Relaxed crystal structures

Ti2NbSi (P42/n), relaxed in r2SCAN:
{"group": "P4_2/n", "origin": 2, "cell": {"a": 10.118, "c": 5.118}, "sites": [["Nb", "8g", 0.1659, 0.6445, 0.717], ["Ti", "8g", 0.1064, 0.278, 0.5326], ["Ti", "8g", 0.067, 0.5334, 0.2435], ["Si", "8g", 0.0474, 0.2896, 0.0376]]}

Ti10Ga3Sb3 (Fmm2), relaxed in r2SCAN:
{"group": "Fmm2", "cell": {"a": 5.171, "b": 14.659, "c": 14.596}, "sites": [["Ti", "8d", 0.2416, 0, 0], ["Ti", "8c", 0, 0.1797, 0.8873], ["Ti", "8c", 0, 0.3267, 0.5949], ["Ti", "8c", 0, 0.1012, 0.6714], ["Ti", "8c", 0, 0.3973, 0.8094], ["Ga", "8b", 0.25, 0.25, 0.7401], ["Ga", "4a", 0, 0, 0.1578], ["Sb", "4a", 0, 0, 0.8307], ["Sb", "8c", 0, 0.3363, -0.0084]]}

Ti5C3As2 (R-3m), relaxed in r2SCAN:
{"group": "R-3m", "cell": {"a": 3.171, "c": 43.411}, "sites": [["Ti", "3a", 0, 0, 0], ["Ti", "6c", 0, 0, 0.1928], ["Ti", "6c", 0, 0, 0.2793], ["C", "3b", 0, 0, 0.5], ["C", "6c", 0, 0, 0.3625], ["As", "6c", 0, 0, 0.0973]]}
